Relaxed point defects in V2N (P-31m)

Each is one defect in a periodic cell, named by the atoms that it adds and removes. Nearby atoms may have rearranged, and its site needn't be the most stable one. Unless it was free, the lattice is the bulk crystal's, which may come from another functional.

Ag in place of one V atom (AgN24V47), relaxed in r2SCAN:
72
Lattice="-9.748 0 0 4.874 -8.442 0 -2.437 4.221 9.0376" pbc="T T T"
N -7.31 -4.215 0.011
N -2.435 -4.222 0.009
N -4.906 0.003 0.034
Ag -8.002 0.002 0.913
V 4.049 -7.024 1.074
V -3.226 -5.651 1.129
V 1.639 -5.633 1.121
V -5.644 -4.238 1.106
V -0.767 -4.198 1.102
V -8.099 -2.786 1.13
V -3.236 -2.804 1.119
V -0.826 -1.416 1.074
V -3.252 0.002 1.108
V -0.804 -6.987 1.163
V -5.676 -1.448 1.165
N 2.448 -7.038 2.251
N -4.854 -5.66 2.255
N 0.034 -5.601 2.273
N -4.841 -2.837 2.273
N 0.02 -2.777 2.255
N -2.426 -1.399 2.252
N -2.367 -6.93 2.378
N -7.241 -1.507 2.378
V -6.468 -5.655 3.403
V -4.054 -4.238 3.401
V 0.824 -4.199 3.397
V -1.592 -2.782 3.405
V -8.867 -1.434 3.449
V -4.027 -1.424 3.422
V -6.474 0.001 3.397
V -1.617 0.004 3.393
V -8.865 1.44 3.447
V -4.027 1.425 3.425
V -1.535 -5.591 3.467
V -6.415 -2.849 3.465
N -2.436 -4.197 4.526
N 2.44 -4.241 4.532
N -9.735 0.005 4.518
N -4.869 -0.001 4.525
V 1.596 -5.651 5.617
V -3.265 -5.631 5.632
V -5.676 -4.234 5.641
V -0.81 -4.206 5.636
V -3.266 -2.791 5.627
V 1.597 -2.804 5.622
V -5.704 -1.428 5.628
V -0.839 -1.405 5.62
V -3.246 0.004 5.638
V -5.721 1.422 5.616
V -0.824 1.419 5.633
V -8.122 0 5.659
N -4.89 -2.807 6.778
N -0.036 -2.786 6.764
N -7.327 -1.411 6.78
N -2.449 -1.397 6.78
N -7.323 1.406 6.786
N -2.454 1.409 6.775
N -9.762 2.803 6.784
N -4.912 2.798 6.758
V -3.976 -4.219 7.819
V 0.675 -4.219 7.886
V -6.542 -2.814 7.904
V -1.644 -2.774 7.944
V -4.072 -1.42 7.93
V 0.799 -1.413 7.922
V -6.525 -0.004 7.942
V -1.649 0.007 7.939
V -8.944 1.423 7.935
V -4.076 1.414 7.916
V -6.515 2.781 7.946
V -1.671 2.813 7.904
N 2.25 -4.22 8.899
